Computed properties of CsKHgPb (Ama2)

CsKHgPb was modelled from CsKCdPb (Ama2; itself a constructed crystal) by replacing Cd by Hg.

Structure relaxed by PBEsol in the program VASP. Relaxed separately: the hybrid HSE06 (VASP), the machine-learned potential PET-OMat-S and r2SCAN (GPAW).

Computing times, on virtual CPUs of a shared Intel Xeon server
Method | k-points | One run
PBEsol (VASP) | 4×4×4 | not given
r2SCAN (GPAW) | 4×4×4 | 5 min on 8 CPUs
TASK (GPAW) | 4×4×4 | 11 min on 6 CPUs
B1WC (VASP) | 2×2×2 | not given
HSE06 (VASP) | 3×3×3 | not given
PET-OMat-S | n/a | under 1 s on 1 CPU
One run is the wall time to compute the 8-atom cell from scratch, at fixed geometry with those k-points, plus any analysis of its bands, orbitals and charges, which differs between methods. Semilocal runs correct the energies, forces and stresses of HSE06 (VASP) for a coarse k-mesh, and a single run's time leaves them out.

Spin-orbit coupling is left out of the properties listed below, though the crystal holds Hg and Pb. The HSE06 k-mesh is coarse, which can put its gap about 0.05 eV off.

Property | Method and value
Band gap (eV) | PBEsol gives 0.37, HSE06 gives 0.59, r2SCAN gives 0.55
Formation energy (eV/atom) | PBEsol gives −0.225, HSE06 gives −0.253, PET-OMat-S gives −0.226
Volume per atom (Å³) | PBEsol gives 41.86, HSE06 gives 44.88, PET-OMat-S gives 45.94, r2SCAN gives 43.57
Bulk modulus (GPa) | PBEsol gives 12, PET-OMat-S gives 10, r2SCAN gives 12
Harmonic-mean electron mass (m_e) | PBEsol gives 0.627
Harmonic-mean hole mass (m_e) | PBEsol gives 0.75

In PBEsol the gap is indirect; the valence edge is mainly Pb p; the conduction edge is mainly Hg p and Pb p. TASK in the program GPAW disagrees on the band gap, giving 1.03 eV. The hybrid B1WC in the program VASP disagrees on the band gap, giving 0.95 eV.

At 0 K, PBEsol finds no imaginary vibration at the zone centre.

data_CsKHgPb
_symmetry_space_group_name_H-M 'Ama2'
_symmetry_Int_Tables_number 40
_cell_length_a 6.966
_cell_length_b 8.435
_cell_length_c 11.399
_cell_angle_alpha 90
_cell_angle_beta 90
_cell_angle_gamma 90
loop_
_atom_site_label
_atom_site_fract_x
_atom_site_fract_y
_atom_site_fract_z
K1 0.25 0.3442 0.1594
Hg1 0 0 0.3135
Cs1 0.25 0.3336 0.4989
Pb1 0.25 0.234 0.8378